Relaxed structures from a DFT study of MoO2(NH2) adsorbed on Mo/N-terminated β-Mo2N(001)

They can include metastable forms and reference structures, such as a clean host or a free molecule. Learned potentials proposed many of the starting structures, and made any amorphous part.

A slab (H2Mo73N37O2), relaxed in rev-vdW-DF2 with the first 72 atoms held:
114
Lattice="12.0037 0 0 -3.0009 9.0027 0 0 0 27.5" pbc="T T F"
Mo 1.511 1.5 6
Mo 7.512 1.5 6
Mo -1.49 4.501 6
Mo 4.511 4.501 6
Mo 1.51 7.502 6
Mo 7.512 7.502 6
N 0.01 0 6.094
N 6.012 0 6.094
N 3.011 3.001 6.094
N 9.013 3.001 6.094
N 0.01 6.002 6.094
N 6.012 6.002 6.094
Mo 4.511 1.5 6.189
Mo 10.513 1.5 6.189
Mo 1.511 4.501 6.189
Mo 7.512 4.501 6.189
Mo -1.49 7.502 6.189
Mo 4.511 7.502 6.189
Mo 3.011 0 7.997
Mo 9.013 0 7.997
Mo 0.01 3.001 7.997
Mo 6.012 3.001 7.997
Mo 3.011 6.002 7.997
Mo 9.013 6.002 7.997
N 1.511 1.5 8.091
N 7.512 1.5 8.091
N -1.49 4.501 8.091
N 4.511 4.501 8.091
N 1.51 7.502 8.091
N 7.512 7.502 8.091
Mo 0.01 0 8.185
Mo 6.012 0 8.185
Mo 3.011 3.001 8.185
Mo 9.013 3.001 8.185
Mo 0.01 6.002 8.185
Mo 6.012 6.002 8.185
Mo 4.511 1.5 9.993
Mo 10.513 1.5 9.993
Mo 1.511 4.501 9.993
Mo 7.512 4.501 9.993
Mo -1.49 7.502 9.993
Mo 4.511 7.502 9.993
N 3.011 0 10.088
N 9.013 0 10.088
N 0.01 3.001 10.088
N 6.012 3.001 10.088
N 3.011 6.002 10.088
N 9.013 6.002 10.088
Mo 1.511 1.5 10.182
Mo 7.512 1.5 10.182
Mo -1.49 4.501 10.182
Mo 4.511 4.501 10.182
Mo 1.51 7.502 10.182
Mo 7.512 7.502 10.182
Mo 0.01 0 11.99
Mo 6.012 0 11.99
Mo 3.011 3.001 11.99
Mo 9.013 3.001 11.99
Mo 0.01 6.002 11.99
Mo 6.012 6.002 11.99
N 4.511 1.5 12.084
N 10.513 1.5 12.084
N 1.511 4.501 12.084
N 7.512 4.501 12.084
N -1.49 7.502 12.084
N 4.511 7.502 12.084
Mo 3.011 0 12.178
Mo 9.013 0 12.178
Mo 0.01 3.001 12.178
Mo 6.012 3.001 12.178
Mo 3.011 6.002 12.178
Mo 9.013 6.002 12.178
N 5.998 0.013 14.044
N 9.019 2.994 14.038
N 6.005 6.007 14.034
Mo 7.529 1.513 14.124
N 3.012 3.003 14.052
Mo 4.521 4.534 14.142
Mo 10.493 4.487 14.138
N 0.015 5.998 14.054
Mo 7.503 7.471 14.148
N -2.978 8.989 14.053
Mo 1.512 1.498 14.163
Mo 4.465 1.465 14.242
Mo 1.496 7.514 14.155
Mo 10.516 1.482 14.256
Mo 1.512 4.499 14.261
Mo 7.535 4.512 14.252
Mo -1.459 7.524 14.253
Mo 4.512 7.521 14.254
Mo 0.021 0.025 16.046
Mo 3.004 0.005 15.979
Mo 0.014 3.003 15.974
Mo 2.986 2.99 16.045
Mo 8.964 5.939 16.04
Mo 2.988 6.005 15.973
Mo 3.013 8.962 16.035
Mo 6.004 8.996 15.963
Mo 6.014 3.029 16.061
Mo 0.038 6.019 16.05
N 7.53 1.441 16.234
Mo 9.011 3.077 16.175
Mo 6.104 5.973 16.155
N -1.425 4.525 16.26
N 4.442 4.545 16.252
N 1.497 7.527 16.348
N 7.545 7.544 16.274
N 1.513 1.502 16.351
Mo 7.417 4.278 18.019
O 6.054 3.08 18.072
O 8.952 3.283 18.199
N 6.276 6.046 18.337
H 6.717 6.918 18.644
H 5.434 5.904 18.906

A slab (H2Mo73N37O2), relaxed in rev-vdW-DF2 with the first 72 atoms held:
114
Lattice="12.0037 0 0 -3.0009 9.0027 0 0 0 27.5" pbc="T T F"
Mo 1.511 1.5 6
Mo 7.512 1.5 6
Mo -1.49 4.501 6
Mo 4.511 4.501 6
Mo 1.51 7.502 6
Mo 7.512 7.502 6
N 0.01 0 6.094
N 6.012 0 6.094
N 3.011 3.001 6.094
N 9.013 3.001 6.094
N 0.01 6.002 6.094
N 6.012 6.002 6.094
Mo 4.511 1.5 6.189
Mo 10.513 1.5 6.189
Mo 1.511 4.501 6.189
Mo 7.512 4.501 6.189
Mo -1.49 7.502 6.189
Mo 4.511 7.502 6.189
Mo 3.011 0 7.997
Mo 9.013 0 7.997
Mo 0.01 3.001 7.997
Mo 6.012 3.001 7.997
Mo 3.011 6.002 7.997
Mo 9.013 6.002 7.997
N 1.511 1.5 8.091
N 7.512 1.5 8.091
N -1.49 4.501 8.091
N 4.511 4.501 8.091
N 1.51 7.502 8.091
N 7.512 7.502 8.091
Mo 0.01 0 8.185
Mo 6.012 0 8.185
Mo 3.011 3.001 8.185
Mo 9.013 3.001 8.185
Mo 0.01 6.002 8.185
Mo 6.012 6.002 8.185
Mo 4.511 1.5 9.993
Mo 10.513 1.5 9.993
Mo 1.511 4.501 9.993
Mo 7.512 4.501 9.993
Mo -1.49 7.502 9.993
Mo 4.511 7.502 9.993
N 3.011 0 10.088
N 9.013 0 10.088
N 0.01 3.001 10.088
N 6.012 3.001 10.088
N 3.011 6.002 10.088
N 9.013 6.002 10.088
Mo 1.511 1.5 10.182
Mo 7.512 1.5 10.182
Mo -1.49 4.501 10.182
Mo 4.511 4.501 10.182
Mo 1.51 7.502 10.182
Mo 7.512 7.502 10.182
Mo 0.01 0 11.99
Mo 6.012 0 11.99
Mo 3.011 3.001 11.99
Mo 9.013 3.001 11.99
Mo 0.01 6.002 11.99
Mo 6.012 6.002 11.99
N 4.511 1.5 12.084
N 10.513 1.5 12.084
N 1.511 4.501 12.084
N 7.512 4.501 12.084
N -1.49 7.502 12.084
N 4.511 7.502 12.084
Mo 3.011 0 12.178
Mo 9.013 0 12.178
Mo 0.01 3.001 12.178
Mo 6.012 3.001 12.178
Mo 3.011 6.002 12.178
Mo 9.013 6.002 12.178
N 5.999 0.011 14.049
N 9.018 2.994 14.025
Mo 7.523 1.519 14.122
N 3.013 3.001 14.054
Mo 4.517 4.517 14.145
Mo 10.499 4.49 14.146
N 0.01 5.994 14.058
N 6.01 6.007 14.062
N -2.978 8.981 14.053
Mo 1.517 1.497 14.157
Mo 7.523 4.477 14.244
Mo 1.496 7.513 14.155
Mo 7.503 7.49 14.17
Mo 4.477 1.473 14.254
Mo 10.52 1.471 14.252
Mo 1.51 4.498 14.262
Mo -1.453 7.527 14.26
Mo 4.518 7.521 14.25
Mo 0.016 0.039 16.041
Mo 3.003 0.006 15.979
Mo 0.016 3.007 15.977
Mo 2.98 3.002 16.046
Mo 3.008 6.011 15.982
Mo 3.01 8.951 16.041
Mo 5.997 8.989 15.979
Mo 5.999 3.046 16.122
Mo 8.979 3.046 16.132
Mo 6.094 5.944 16.073
Mo 0.065 6.027 16.053
Mo 8.976 5.975 16.114
N 7.509 1.441 16.239
N -1.417 4.51 16.26
N 4.443 4.547 16.271
N 7.506 7.557 16.307
N 1.517 1.5 16.353
N 1.501 7.527 16.357
Mo 7.574 4.284 18.014
O 8.954 3.098 18.146
O 6.061 3.256 18.146
N 8.787 6.005 18.299
H 8.417 6.907 18.61
H 9.646 5.816 18.828

A slab (H2Mo73N37O2), relaxed in rev-vdW-DF2 with the first 72 atoms held:
114
Lattice="12.0037 0 0 -3.0009 9.0027 0 0 0 27.5" pbc="T T F"
Mo 1.511 1.5 6
Mo 7.512 1.5 6
Mo -1.49 4.501 6
Mo 4.511 4.501 6
Mo 1.51 7.502 6
Mo 7.512 7.502 6
N 0.01 0 6.094
N 6.012 0 6.094
N 3.011 3.001 6.094
N 9.013 3.001 6.094
N 0.01 6.002 6.094
N 6.012 6.002 6.094
Mo 4.511 1.5 6.189
Mo 10.513 1.5 6.189
Mo 1.511 4.501 6.189
Mo 7.512 4.501 6.189
Mo -1.49 7.502 6.189
Mo 4.511 7.502 6.189
Mo 3.011 0 7.997
Mo 9.013 0 7.997
Mo 0.01 3.001 7.997
Mo 6.012 3.001 7.997
Mo 3.011 6.002 7.997
Mo 9.013 6.002 7.997
N 1.511 1.5 8.091
N 7.512 1.5 8.091
N -1.49 4.501 8.091
N 4.511 4.501 8.091
N 1.51 7.502 8.091
N 7.512 7.502 8.091
Mo 0.01 0 8.185
Mo 6.012 0 8.185
Mo 3.011 3.001 8.185
Mo 9.013 3.001 8.185
Mo 0.01 6.002 8.185
Mo 6.012 6.002 8.185
Mo 4.511 1.5 9.993
Mo 10.513 1.5 9.993
Mo 1.511 4.501 9.993
Mo 7.512 4.501 9.993
Mo -1.49 7.502 9.993
Mo 4.511 7.502 9.993
N 3.011 0 10.088
N 9.013 0 10.088
N 0.01 3.001 10.088
N 6.012 3.001 10.088
N 3.011 6.002 10.088
N 9.013 6.002 10.088
Mo 1.511 1.5 10.182
Mo 7.512 1.5 10.182
Mo -1.49 4.501 10.182
Mo 4.511 4.501 10.182
Mo 1.51 7.502 10.182
Mo 7.512 7.502 10.182
Mo 0.01 0 11.99
Mo 6.012 0 11.99
Mo 3.011 3.001 11.99
Mo 9.013 3.001 11.99
Mo 0.01 6.002 11.99
Mo 6.012 6.002 11.99
N 4.511 1.5 12.084
N 10.513 1.5 12.084
N 1.511 4.501 12.084
N 7.512 4.501 12.084
N -1.49 7.502 12.084
N 4.511 7.502 12.084
Mo 3.011 0 12.178
Mo 9.013 0 12.178
Mo 0.01 3.001 12.178
Mo 6.012 3.001 12.178
Mo 3.011 6.002 12.178
Mo 9.013 6.002 12.178
N 3.005 3.002 14.044
N 9.003 2.998 14.049
N 6.018 5.986 14.047
N 3.014 8.991 14.043
N 0.004 -0.001 14.052
Mo 1.526 1.509 14.124
N -0.002 6.003 14.051
Mo 1.519 7.519 14.13
Mo 4.473 1.462 14.25
Mo 7.496 1.476 14.151
Mo -1.492 4.506 14.157
Mo 4.487 4.489 14.164
Mo 7.575 4.555 14.233
Mo 7.525 7.497 14.151
Mo 10.509 1.503 14.254
Mo 1.53 4.516 14.267
Mo -1.504 7.497 14.261
Mo 4.506 7.492 14.262
Mo 3.007 0.012 15.983
Mo 9.027 0.007 15.981
Mo 0.008 2.992 15.965
Mo 9.075 3.011 16.042
Mo 0.008 5.965 16.041
Mo 3.009 6.008 15.98
Mo 9.013 5.992 15.977
Mo 6.022 6.06 16.035
Mo 8.968 8.99 16.047
Mo 6.035 3.018 16.066
Mo 5.906 0.046 16.17
N 1.467 1.484 16.233
Mo 3.068 2.913 16.17
N 1.471 7.475 16.247
N 7.59 1.483 16.264
N -1.48 4.508 16.349
N 4.504 4.581 16.285
N 7.528 7.488 16.349
Mo 4.781 1.763 18.042
O 5.529 0.112 18.236
O 3.132 2.515 18.232
N 6.238 3.212 18.192
H 7.121 2.919 18.621
H 5.948 4.099 18.616

A slab (H2Mo73N37O2), relaxed in rev-vdW-DF2 with the first 72 atoms held:
114
Lattice="12.0037 0 0 -3.0009 9.0027 0 0 0 27.5" pbc="T T F"
Mo 1.511 1.5 6
Mo 7.512 1.5 6
Mo -1.49 4.501 6
Mo 4.511 4.501 6
Mo 1.51 7.502 6
Mo 7.512 7.502 6
N 0.01 0 6.094
N 6.012 0 6.094
N 3.011 3.001 6.094
N 9.013 3.001 6.094
N 0.01 6.002 6.094
N 6.012 6.002 6.094
Mo 4.511 1.5 6.189
Mo 10.513 1.5 6.189
Mo 1.511 4.501 6.189
Mo 7.512 4.501 6.189
Mo -1.49 7.502 6.189
Mo 4.511 7.502 6.189
Mo 3.011 0 7.997
Mo 9.013 0 7.997
Mo 0.01 3.001 7.997
Mo 6.012 3.001 7.997
Mo 3.011 6.002 7.997
Mo 9.013 6.002 7.997
N 1.511 1.5 8.091
N 7.512 1.5 8.091
N -1.49 4.501 8.091
N 4.511 4.501 8.091
N 1.51 7.502 8.091
N 7.512 7.502 8.091
Mo 0.01 0 8.185
Mo 6.012 0 8.185
Mo 3.011 3.001 8.185
Mo 9.013 3.001 8.185
Mo 0.01 6.002 8.185
Mo 6.012 6.002 8.185
Mo 4.511 1.5 9.993
Mo 10.513 1.5 9.993
Mo 1.511 4.501 9.993
Mo 7.512 4.501 9.993
Mo -1.49 7.502 9.993
Mo 4.511 7.502 9.993
N 3.011 0 10.088
N 9.013 0 10.088
N 0.01 3.001 10.088
N 6.012 3.001 10.088
N 3.011 6.002 10.088
N 9.013 6.002 10.088
Mo 1.511 1.5 10.182
Mo 7.512 1.5 10.182
Mo -1.49 4.501 10.182
Mo 4.511 4.501 10.182
Mo 1.51 7.502 10.182
Mo 7.512 7.502 10.182
Mo 0.01 0 11.99
Mo 6.012 0 11.99
Mo 3.011 3.001 11.99
Mo 9.013 3.001 11.99
Mo 0.01 6.002 11.99
Mo 6.012 6.002 11.99
N 4.511 1.5 12.084
N 10.513 1.5 12.084
N 1.511 4.501 12.084
N 7.512 4.501 12.084
N -1.49 7.502 12.084
N 4.511 7.502 12.084
Mo 3.011 0 12.178
Mo 9.013 0 12.178
Mo 0.01 3.001 12.178
Mo 6.012 3.001 12.178
Mo 3.011 6.002 12.178
Mo 9.013 6.002 12.178
N 9.007 3.006 14.034
N 5.998 6.016 14.044
N -2.985 8.996 14.039
N 6.012 0.003 14.053
Mo 1.49 1.486 14.141
Mo 7.522 1.534 14.143
N 3.015 2.998 14.054
Mo 10.505 4.47 14.146
N 0.022 5.989 14.053
Mo 7.529 7.515 14.122
Mo 4.497 4.514 14.155
Mo 1.512 7.5 14.163
Mo 4.465 7.467 14.242
Mo 4.513 1.499 14.261
Mo 10.537 1.512 14.251
Mo 1.542 4.523 14.252
Mo 7.512 4.52 14.254
Mo -1.488 7.485 14.257
Mo 3.015 0.002 15.974
Mo -0.04 2.939 16.04
Mo 5.988 3.003 15.973
Mo 0.021 6.027 16.046
Mo 3.004 6.006 15.978
Mo 6.013 5.96 16.034
Mo 9.004 5.995 15.962
Mo 2.987 8.992 16.045
Mo 9.016 0.027 16.061
Mo 3.038 3.018 16.051
Mo 0.011 0.08 16.175
Mo 9.103 2.97 16.154
N 7.53 7.444 16.23
N 1.577 1.525 16.264
N 7.442 1.544 16.254
N -1.459 4.542 16.271
N 4.497 4.525 16.348
N 1.514 7.503 16.351
Mo 10.416 1.278 18.019
O 9.055 0.077 18.071
O -0.052 0.281 18.199
N 9.271 3.044 18.335
H 9.708 3.916 18.646
H 8.428 2.897 18.902

A slab (H2Mo73N37O2), relaxed in rev-vdW-DF2 with the first 72 atoms held:
114
Lattice="12.0037 0 0 -3.0009 9.0027 0 0 0 27.5" pbc="T T F"
Mo 1.511 1.5 6
Mo 7.512 1.5 6
Mo -1.49 4.501 6
Mo 4.511 4.501 6
Mo 1.51 7.502 6
Mo 7.512 7.502 6
N 0.01 0 6.094
N 6.012 0 6.094
N 3.011 3.001 6.094
N 9.013 3.001 6.094
N 0.01 6.002 6.094
N 6.012 6.002 6.094
Mo 4.511 1.5 6.189
Mo 10.513 1.5 6.189
Mo 1.511 4.501 6.189
Mo 7.512 4.501 6.189
Mo -1.49 7.502 6.189
Mo 4.511 7.502 6.189
Mo 3.011 0 7.997
Mo 9.013 0 7.997
Mo 0.01 3.001 7.997
Mo 6.012 3.001 7.997
Mo 3.011 6.002 7.997
Mo 9.013 6.002 7.997
N 1.511 1.5 8.091
N 7.512 1.5 8.091
N -1.49 4.501 8.091
N 4.511 4.501 8.091
N 1.51 7.502 8.091
N 7.512 7.502 8.091
Mo 0.01 0 8.185
Mo 6.012 0 8.185
Mo 3.011 3.001 8.185
Mo 9.013 3.001 8.185
Mo 0.01 6.002 8.185
Mo 6.012 6.002 8.185
Mo 4.511 1.5 9.993
Mo 10.513 1.5 9.993
Mo 1.511 4.501 9.993
Mo 7.512 4.501 9.993
Mo -1.49 7.502 9.993
Mo 4.511 7.502 9.993
N 3.011 0 10.088
N 9.013 0 10.088
N 0.01 3.001 10.088
N 6.012 3.001 10.088
N 3.011 6.002 10.088
N 9.013 6.002 10.088
Mo 1.511 1.5 10.182
Mo 7.512 1.5 10.182
Mo -1.49 4.501 10.182
Mo 4.511 4.501 10.182
Mo 1.51 7.502 10.182
Mo 7.512 7.502 10.182
Mo 0.01 0 11.99
Mo 6.012 0 11.99
Mo 3.011 3.001 11.99
Mo 9.013 3.001 11.99
Mo 0.01 6.002 11.99
Mo 6.012 6.002 11.99
N 4.511 1.5 12.084
N 10.513 1.5 12.084
N 1.511 4.501 12.084
N 7.512 4.501 12.084
N -1.49 7.502 12.084
N 4.511 7.502 12.084
Mo 3.011 0 12.178
Mo 9.013 0 12.178
Mo 0.01 3.001 12.178
Mo 6.012 3.001 12.178
Mo 3.011 6.002 12.178
Mo 9.013 6.002 12.178
N 0 0.002 14.022
N 3.02 2.981 14.054
N 9.003 3.008 14.06
N 0.018 5.995 14.069
N 6.006 5.998 14.052
Mo 7.53 7.497 14.112
N 3.006 9 14.054
Mo 1.505 1.472 14.164
Mo 7.507 1.506 14.163
Mo -1.478 4.505 14.155
Mo 4.527 4.486 14.156
Mo -1.527 7.502 14.246
Mo 1.512 7.479 14.151
Mo 4.537 1.516 14.262
Mo 10.523 1.515 14.267
Mo 1.506 4.487 14.253
Mo 7.475 4.47 14.251
Mo 4.504 7.499 14.26
Mo 6.056 0.002 16.047
Mo 0.024 3.013 15.986
Mo 6.02 2.994 15.981
Mo 3.007 3.052 16.045
Mo 3.017 5.994 15.981
Mo 5.984 5.991 16.048
Mo 9.096 6.074 16.046
Mo 5.997 8.995 15.959
Mo 9.015 2.995 16.053
Mo -0.082 6.048 16.091
Mo -2.986 8.997 16.14
Mo 0.008 8.971 16.055
N 7.47 7.494 16.218
N 1.528 1.539 16.289
N 7.516 1.51 16.348
N 10.515 4.448 16.303
N 4.527 4.486 16.345
N 1.564 7.467 16.272
Mo -1.598 7.501 18.189
O 9.053 8.736 18.156
N 0.037 8.815 18.214
H 0.921 8.43 18.56
H 2.823 0.656 18.755
O -1.624 6.194 19.293
